Relaxed structures: Pnma ZrGe(110) on Fm-3m TaN(100)

2 cells of ZrGe(110) on 9 of TaN(100), with [1-1-1] along [011]; the film is strained by +4.5% and −5.0% in the plane and +0.4% along its normal. The learned potential PET-MAD placed the film on the substrate, for up to three pairs of terminations. DFT then relaxed up to 6 Å on each side of the interface, with the rest of the substrate held and the rest of the film rigid, and the same atoms of each slab alone.

The interface (28 Ge, 54 N, 54 Ta and 28 Zr atoms), relaxed in r2SCAN+rVV10:
164
Lattice="-9.3095 0 0 -3.1032 -9.3095 0 0 0 38.4" pbc="T T F"
N -9.587 -6.307 6.831
N -6.484 -6.307 6.831
N -3.381 -6.307 6.831
N -9.587 -3.204 6.831
N -6.484 -3.204 6.831
N -3.381 -3.204 6.831
N -6.484 -0.101 6.831
N -3.381 -0.101 6.831
N -0.277 -0.101 6.831
Ta -11.14 -7.862 7.193
Ta -8.037 -7.862 7.193
Ta -4.934 -7.862 7.193
Ta -8.037 -4.759 7.193
Ta -4.934 -4.759 7.193
Ta -1.831 -4.759 7.193
Ta -8.037 -1.655 7.193
Ta -4.934 -1.655 7.193
Ta -1.831 -1.655 7.193
Ta -9.547 -6.285 9.118
Ta -6.444 -6.285 9.118
Ta -3.341 -6.285 9.118
Ta -9.547 -3.182 9.118
Ta -6.444 -3.182 9.118
Ta -3.341 -3.182 9.118
Ta -6.444 -0.079 9.118
Ta -3.341 -0.079 9.118
Ta -0.238 -0.079 9.118
N -11.098 -7.833 9.369
N -7.995 -7.833 9.369
N -4.892 -7.833 9.369
N -7.995 -4.73 9.369
N -4.892 -4.73 9.369
N -1.789 -4.73 9.369
N -7.995 -1.627 9.369
N -4.892 -1.627 9.369
N -1.789 -1.627 9.369
N -9.61 -6.299 11.373
N -6.507 -6.299 11.373
N -3.404 -6.299 11.373
N -9.61 -3.196 11.373
N -6.507 -3.196 11.373
N -3.404 -3.196 11.373
N -6.507 -0.093 11.373
N -3.404 -0.093 11.373
N -0.301 -0.093 11.373
Ta -11.154 -7.848 11.584
Ta -8.05 -7.848 11.584
Ta -4.947 -7.848 11.584
Ta -8.05 -4.745 11.584
Ta -4.947 -4.745 11.584
Ta -1.844 -4.745 11.584
Ta -8.05 -1.641 11.584
Ta -4.947 -1.641 11.584
Ta -1.844 -1.641 11.584
Ta -3.307 -6.356 13.55
Ta -9.694 -6.391 13.592
Ta -6.401 -6.153 13.604
Ta -6.461 -3.381 13.598
Ta -3.372 -3.223 13.59
Ta -9.59 -3.12 13.618
N -7.862 -1.639 13.64
Ta -0.295 -0.192 13.614
Ta -3.422 -0.086 13.61
Ta -9.498 -9.277 13.661
N -7.934 -7.678 13.716
N -4.993 -1.718 13.727
N -4.931 -7.853 13.798
N -8.164 -4.803 13.777
N -1.804 -4.734 13.837
N -1.926 -1.648 13.833
N -11.19 -7.946 13.919
N -4.791 -4.766 13.906
N -3.381 -6.25 15.652
Ta -8.165 -1.759 15.738
Ta -8.067 -8.025 15.826
N -6.51 -6.367 15.799
N -9.655 -3.377 15.793
N -6.422 -3.167 15.793
N -3.199 -0.051 15.829
N -0.283 -0.06 15.848
N -9.558 -6.332 15.909
N -3.417 -3.168 15.91
Ta -4.95 -1.502 15.883
N -6.691 -0.078 15.925
Ta -7.964 -4.741 15.992
Ta -1.776 -1.69 16.049
Ta -11.256 -7.777 16.237
Ta -4.839 -7.729 16.152
Ta -4.915 -4.792 16.172
Ta -1.892 -4.846 16.152
N -7.919 -1.757 17.772
N -8.098 -7.783 17.947
Ta -6.426 -6.245 18.034
Ta -6.386 -3.223 18.038
Ta -9.663 -3.137 17.998
N -4.911 -1.739 18.039
Ta -0.184 -0.314 18.05
Ta -3.65 -0.124 17.984
Ta -9.752 -6.386 18.129
N -8.112 -4.751 18.106
Ta -3.197 -3.292 18.138
Ta -6.438 -0.145 18.119
N -1.972 -1.55 18.222
N -4.963 -8.07 18.267
N -11.184 -7.978 18.48
N -1.813 -4.822 18.453
N -4.827 -4.717 18.52
Ta -3.53 -6.406 18.573
Zr -8.108 -4.463 20.324
Ge -9.224 -1.848 20.259
Zr -5.044 -9.103 20.367
Ge -6.79 -6.937 20.423
Zr -11.167 -8.572 20.688
Zr -5.011 -4.238 20.736
Ge -6.709 -2.036 20.691
Ge -3.876 -6.752 21.22
Ge -2.953 -2.397 21.234
Ge -9.146 -6.927 21.38
Zr -4.969 -0.287 21.822
Zr -1.925 -5.005 22.013
Zr -9.737 -2.13 22.77
Zr -6.517 -6.795 22.901
Ge -8.758 -4.755 23.016
Ge -2.552 -0.198 23.046
Ge -7.645 -0.454 23.239
Ge -4.567 -5.049 23.343
Zr -6.668 -3.238 23.707
Zr -3.538 -7.942 23.752
Zr -9.68 -7.356 24.184
Zr -3.481 -2.706 24.164
Ge -5.557 -0.895 24.604
Ge -2.454 -5.574 24.679
Ge -7.654 -5.796 25.124
Ge -1.425 -1.176 25.112
Zr -6.711 -8.515 25.457
Zr -9.814 -3.86 25.457
Zr -5.111 -5.516 26.003
Zr -8.214 -0.861 26.003
Ge -4.242 -8.173 26.422
Ge -7.345 -3.518 26.422
Ge -9.362 -8.47 26.744
Ge -3.156 -3.815 26.744
Zr -11.446 -6.692 27.218
Zr -5.239 -2.037 27.218
Zr -8.267 -6.137 27.705
Zr -2.061 -1.483 27.705
Ge -7.266 -8.948 28.102
Ge -10.369 -4.293 28.102
Ge -12.363 -9.297 28.413
Ge -6.156 -4.643 28.413
Zr -5.294 -7.287 28.851
Zr -8.397 -2.632 28.851
Zr -9.873 -9.102 29.37
Zr -3.667 -4.447 29.37
Ge -2.755 -7.162 30.04
Ge -5.858 -2.507 30.04
Zr -9.946 -5.53 30.44
Zr -3.739 -0.875 30.44
Ge -8.012 -7.525 30.575
Ge -1.806 -2.87 30.575
Zr -6.86 -5.081 30.953
Zr -0.654 -0.426 30.953
Ge -5.737 -7.7 31.602
Ge -8.84 -3.045 31.602

The slab of Fm-3m TaN(100) alone (54 N and 54 Ta atoms), relaxed in r2SCAN+rVV10:
108
Lattice="-9.3095 0 0 -3.1032 -9.3095 0 0 0 25.6" pbc="T T F"
N -9.587 -6.307 7.026
N -6.484 -6.307 7.026
N -3.381 -6.307 7.026
N -9.587 -3.204 7.026
N -6.484 -3.204 7.026
N -3.381 -3.204 7.026
N -6.484 -0.101 7.026
N -3.381 -0.101 7.026
N -0.277 -0.101 7.026
Ta -11.14 -7.862 7.387
Ta -8.037 -7.862 7.387
Ta -4.934 -7.862 7.387
Ta -8.037 -4.759 7.387
Ta -4.934 -4.759 7.387
Ta -1.831 -4.759 7.387
Ta -8.037 -1.655 7.387
Ta -4.934 -1.655 7.387
Ta -1.831 -1.655 7.387
Ta -9.547 -6.285 9.312
Ta -6.444 -6.285 9.312
Ta -3.341 -6.285 9.312
Ta -9.547 -3.182 9.312
Ta -6.444 -3.182 9.312
Ta -3.341 -3.182 9.312
Ta -6.444 -0.079 9.312
Ta -3.341 -0.079 9.312
Ta -0.238 -0.079 9.312
N -11.098 -7.833 9.563
N -7.995 -7.833 9.563
N -4.892 -7.833 9.563
N -7.995 -4.73 9.563
N -4.892 -4.73 9.563
N -1.789 -4.73 9.563
N -7.995 -1.627 9.563
N -4.892 -1.627 9.563
N -1.789 -1.627 9.563
N -9.61 -6.299 11.567
N -6.507 -6.299 11.567
N -3.404 -6.299 11.567
N -9.61 -3.196 11.567
N -6.507 -3.196 11.567
N -3.404 -3.196 11.567
N -6.507 -0.093 11.567
N -3.404 -0.093 11.567
N -0.301 -0.093 11.567
Ta -11.154 -7.848 11.778
Ta -8.05 -7.848 11.778
Ta -4.947 -7.848 11.778
Ta -8.05 -4.745 11.778
Ta -4.947 -4.745 11.778
Ta -1.844 -4.745 11.778
Ta -8.05 -1.641 11.778
Ta -4.947 -1.641 11.778
Ta -1.844 -1.641 11.778
Ta -9.287 -9.212 13.746
Ta -6.205 -9.199 13.746
Ta -3.101 -9.201 13.746
Ta -9.311 -6.096 13.747
Ta -6.186 -6.108 13.747
Ta -3.095 -6.102 13.746
Ta -9.293 -3.004 13.746
Ta -6.208 -2.991 13.747
Ta -3.092 -3.002 13.746
N -10.855 -7.663 14.016
N -4.648 -7.657 14.026
N -7.759 -7.649 14.018
N -7.749 -4.561 14.018
N -4.656 -4.549 14.017
N -1.549 -4.55 14.022
N -4.645 -1.456 14.023
N -1.55 -1.453 14.016
N -7.759 -1.441 14.019
N -9.382 -9.275 16.009
N -6.291 -9.27 16.016
N -3.199 -9.288 16.007
N -9.409 -6.179 16.008
N -6.286 -6.178 16.006
N -3.18 -6.165 16.012
N -9.382 -3.064 16.01
N -6.3 -3.07 16.012
N -3.191 -3.082 16.005
Ta -10.954 -7.735 16.222
Ta -7.846 -7.708 16.225
Ta -4.727 -7.72 16.231
Ta -7.844 -4.63 16.224
Ta -4.748 -4.616 16.223
Ta -1.627 -4.608 16.229
Ta -7.837 -1.5 16.227
Ta -4.731 -1.521 16.229
Ta -1.646 -1.524 16.223
Ta -9.29 -9.202 18.145
Ta -6.193 -9.188 18.148
Ta -3.086 -9.186 18.146
Ta -9.289 -6.087 18.144
Ta -6.182 -6.097 18.144
Ta -3.089 -6.087 18.145
Ta -9.293 -2.988 18.144
Ta -6.189 -2.982 18.145
Ta -3.083 -2.984 18.145
N -7.758 -7.651 18.535
N -10.854 -7.649 18.528
N -4.648 -7.649 18.547
N -7.749 -4.546 18.53
N -4.653 -4.545 18.531
N -1.548 -4.547 18.539
N -7.758 -1.444 18.537
N -4.647 -1.443 18.543
N -1.548 -1.441 18.53

The strained slab of Pnma ZrGe(110) alone (28 Ge and 28 Zr atoms), relaxed in r2SCAN+rVV10:
56
Lattice="-9.3095 0 0 -3.1032 -9.3095 0 0 0 25.6" pbc="T T F"
Ge -6.153 -6.405 6.933
Ge -9.256 -1.75 6.933
Zr -5.065 -9.053 7.577
Zr -8.168 -4.398 7.577
Ge -3.916 -6.607 8.008
Ge -7.02 -1.953 8.008
Zr -11.29 -8.579 8.072
Zr -5.084 -3.924 8.072
Ge -9.176 -6.97 8.504
Ge -2.969 -2.316 8.504
Zr -2.039 -5.035 9.16
Zr -5.142 -0.381 9.16
Zr -6.634 -6.828 9.653
Zr -9.738 -2.173 9.653
Ge -8.861 -4.834 10.108
Ge -2.654 -0.179 10.108
Ge -4.661 -5.151 10.417
Ge -7.764 -0.497 10.417
Zr -3.654 -7.965 10.809
Zr -6.757 -3.31 10.809
Zr -9.798 -7.41 11.301
Zr -3.592 -2.756 11.301
Ge -2.572 -5.627 11.786
Ge -5.675 -0.972 11.786
Ge -7.685 -5.928 12.106
Ge -1.479 -1.273 12.106
Zr -6.797 -8.604 12.524
Zr -9.9 -3.949 12.524
Zr -5.197 -5.605 13.071
Zr -8.3 -0.95 13.071
Ge -4.328 -8.262 13.49
Ge -7.431 -3.607 13.49
Ge -9.448 -8.558 13.812
Ge -3.242 -3.904 13.812
Zr -11.532 -6.78 14.286
Zr -5.325 -2.126 14.286
Zr -8.353 -6.226 14.772
Zr -2.147 -1.572 14.772
Ge -7.352 -9.037 15.17
Ge -10.455 -4.382 15.17
Ge -6.242 -4.731 15.481
Ge -0.036 -0.077 15.481
Zr -5.38 -7.375 15.918
Zr -8.483 -2.721 15.918
Zr -9.959 -9.191 16.438
Zr -3.752 -4.536 16.438
Ge -2.841 -7.251 17.108
Ge -5.944 -2.596 17.108
Zr -10.031 -5.618 17.508
Zr -3.825 -0.964 17.508
Ge -8.098 -7.614 17.643
Ge -1.892 -2.959 17.643
Zr -6.946 -5.17 18.02
Zr -0.74 -0.515 18.02
Ge -5.823 -7.789 18.67
Ge -8.926 -3.134 18.67

The interface (28 Ge, 54 N, 54 Ta and 28 Zr atoms), relaxed in r2SCAN+rVV10:
164
Lattice="-9.3095 0 0 -3.1032 -9.3095 0 0 0 38.4" pbc="T T F"
N -9.587 -6.307 6.983
N -6.484 -6.307 6.983
N -3.381 -6.307 6.983
N -9.587 -3.204 6.983
N -6.484 -3.204 6.983
N -3.381 -3.204 6.983
N -6.484 -0.101 6.983
N -3.381 -0.101 6.983
N -0.277 -0.101 6.983
Ta -11.14 -7.862 7.344
Ta -8.037 -7.862 7.344
Ta -4.934 -7.862 7.344
Ta -8.037 -4.759 7.344
Ta -4.934 -4.759 7.344
Ta -1.831 -4.759 7.344
Ta -8.037 -1.655 7.344
Ta -4.934 -1.655 7.344
Ta -1.831 -1.655 7.344
Ta -9.547 -6.285 9.27
Ta -6.444 -6.285 9.27
Ta -3.341 -6.285 9.27
Ta -9.547 -3.182 9.27
Ta -6.444 -3.182 9.27
Ta -3.341 -3.182 9.27
Ta -6.444 -0.079 9.27
Ta -3.341 -0.079 9.27
Ta -0.238 -0.079 9.27
N -11.098 -7.833 9.521
N -7.995 -7.833 9.521
N -4.892 -7.833 9.521
N -7.995 -4.73 9.521
N -4.892 -4.73 9.521
N -1.789 -4.73 9.521
N -7.995 -1.627 9.521
N -4.892 -1.627 9.521
N -1.789 -1.627 9.521
N -9.61 -6.299 11.524
N -6.507 -6.299 11.524
N -3.404 -6.299 11.524
N -9.61 -3.196 11.524
N -6.507 -3.196 11.524
N -3.404 -3.196 11.524
N -6.507 -0.093 11.524
N -3.404 -0.093 11.524
N -0.301 -0.093 11.524
Ta -11.154 -7.848 11.736
Ta -8.05 -7.848 11.736
Ta -4.947 -7.848 11.736
Ta -8.05 -4.745 11.736
Ta -4.947 -4.745 11.736
Ta -1.844 -4.745 11.736
Ta -8.05 -1.641 11.736
Ta -4.947 -1.641 11.736
Ta -1.844 -1.641 11.736
Ta -3.44 -6.402 13.748
Ta -6.407 -6.316 13.748
Ta -9.454 -6.154 13.745
Ta -6.329 -3.046 13.725
Ta -3.356 -3.045 13.733
Ta -6.535 -0.064 13.749
Ta -3.29 -0.086 13.727
Ta -0.155 -0.017 13.75
N -1.958 -4.784 13.845
Ta -9.611 -3.283 13.784
N -4.86 -4.686 13.861
N -7.82 -4.631 13.915
N -8.061 -1.711 13.881
N -8 -7.854 13.953
N -11.031 -7.704 13.954
N -1.701 -1.588 13.981
N -4.878 -1.481 14.034
N -4.913 -7.907 14.083
N -9.486 -6.415 15.931
N -3.327 -6.124 15.934
N -3.305 -3.193 15.948
N -6.53 -6.309 15.999
Ta -4.949 -4.777 16.019
Ta -1.626 -4.689 15.983
N -6.417 -3.162 15.958
N -9.559 -3.004 16.046
N -6.498 -0.031 15.989
N -3.246 -0.002 15.987
Ta -8.129 -4.692 16.08
Ta -7.854 -1.612 16.06
N -0.222 -0.106 16.058
Ta -8.013 -7.973 16.237
Ta -11.247 -7.746 16.17
Ta -1.877 -1.584 16.227
Ta -4.801 -7.746 16.321
Ta -4.84 -1.534 16.278
N -1.971 -4.606 18.011
Ta -9.781 -6.185 18.101
N -4.939 -4.615 18.122
N -7.922 -1.645 18.15
Ta -6.247 -6.237 18.236
N -7.896 -4.797 18.164
Ta -3.529 -3.091 18.171
Ta -3.313 -9.285 18.294
N -11.004 -7.934 18.304
Ta -3.338 -6.294 18.276
Ta -9.477 -3.311 18.323
N -1.772 -1.63 18.307
Ta -3.547 -0.117 18.318
N -8.128 -7.758 18.355
N -5.161 -1.681 18.446
N -4.944 -7.917 18.608
Ta -6.563 -3.231 18.88
Ta -6.486 -0.151 19.103
Zr -8.166 -6.775 20.423
Zr -1.812 -1.943 20.452
Ge -10.228 -4.851 20.573
Ge -4.117 -0.294 20.835
Zr -5.001 -7.769 20.935
Ge -6.023 -5.11 20.851
Ge -8.913 -0.413 20.857
Zr -8.105 -3.125 21.441
Zr -3.436 -4.782 21.836
Ge -11.753 -7.414 22.042
Zr -6.517 -0.161 22.082
Ge -5.515 -2.852 22.216
Ge -7.564 -7.844 22.795
Ge -1.401 -3.226 22.787
Zr -9.706 -6.032 23.177
Zr -3.459 -1.4 23.228
Zr -6.504 -5.456 23.607
Zr -0.292 -0.816 23.628
Ge -5.415 -8.293 23.963
Ge -8.568 -3.684 24.081
Ge -10.686 -8.558 24.439
Ge -4.434 -3.961 24.393
Zr -3.525 -6.623 24.775
Zr -6.622 -1.986 24.811
Zr -8.123 -8.354 25.399
Zr -1.921 -3.709 25.401
Ge -10.349 -6.344 25.809
Ge -4.143 -1.69 25.809
Ge -6.142 -6.674 26.147
Ge -9.245 -2.019 26.147
Zr -8.222 -4.872 26.552
Zr -2.015 -0.217 26.552
Zr -11.275 -8.985 27.1
Zr -5.069 -4.33 27.1
Ge -4.058 -7.155 27.518
Ge -7.161 -2.5 27.518
Ge -9.168 -7.512 27.796
Ge -2.962 -2.857 27.796
Zr -2.101 -5.489 28.261
Zr -5.204 -0.834 28.261
Zr -6.673 -7.221 28.802
Zr -9.776 -2.566 28.802
Ge -8.879 -5.272 29.174
Ge -2.673 -0.618 29.174
Ge -4.776 -5.596 29.872
Ge -7.879 -0.942 29.872
Zr -3.715 -8.368 29.95
Zr -6.818 -3.714 29.95
Zr -9.828 -7.831 30.385
Zr -3.622 -3.176 30.385
Ge -2.613 -6.025 31.092
Ge -5.716 -1.37 31.092
Zr -6.853 -8.89 31.393
Ge -7.812 -6.147 31.371
Zr -9.956 -4.235 31.393
Ge -1.606 -1.492 31.371

The strained slab of Pnma ZrGe(110) alone (28 Ge and 28 Zr atoms), relaxed in r2SCAN+rVV10:
56
Lattice="-9.3095 0 0 -3.1032 -9.3095 0 0 0 24" pbc="T T F"
Zr -8.144 -6.595 6.579
Ge -10.279 -4.676 6.587
Zr -1.938 -1.94 6.579
Ge -4.072 -0.021 6.587
Ge -5.903 -5.233 6.866
Ge -9.006 -0.578 6.866
Zr -5.015 -7.847 7.5
Zr -8.119 -3.193 7.501
Ge -11.678 -7.596 8.03
Zr -3.387 -4.962 8.037
Ge -5.473 -2.942 8.034
Zr -6.49 -0.307 8.037
Ge -7.596 -7.982 8.806
Ge -1.39 -3.327 8.806
Zr -9.682 -6.15 9.178
Zr -3.476 -1.494 9.178
Zr -6.517 -5.588 9.666
Zr -0.311 -0.934 9.667
Ge -5.463 -8.442 10.113
Ge -8.567 -3.788 10.113
Ge -10.658 -8.719 10.43
Ge -4.451 -4.064 10.43
Zr -3.502 -6.762 10.812
Zr -6.606 -2.107 10.813
Zr -8.126 -8.486 11.422
Zr -1.92 -3.831 11.421
Ge -10.342 -6.476 11.828
Ge -4.135 -1.821 11.828
Ge -6.135 -6.805 12.165
Ge -9.238 -2.151 12.165
Zr -8.214 -5.003 12.571
Zr -2.008 -0.349 12.571
Zr -11.268 -9.117 13.119
Zr -5.062 -4.462 13.119
Ge -4.05 -7.287 13.537
Ge -7.154 -2.632 13.537
Ge -9.161 -7.644 13.815
Ge -2.955 -2.989 13.815
Zr -2.094 -5.62 14.28
Zr -5.197 -0.965 14.28
Zr -6.666 -7.353 14.821
Zr -9.769 -2.698 14.821
Ge -8.872 -5.404 15.192
Ge -2.666 -0.749 15.192
Ge -4.769 -5.728 15.891
Ge -7.872 -1.073 15.891
Zr -3.707 -8.5 15.969
Zr -6.81 -3.845 15.969
Zr -9.821 -7.963 16.404
Zr -3.615 -3.308 16.404
Ge -2.605 -6.156 17.111
Ge -5.709 -1.502 17.111
Zr -6.846 -9.021 17.412
Ge -7.805 -6.278 17.39
Zr -9.949 -4.367 17.412
Ge -1.598 -1.623 17.39
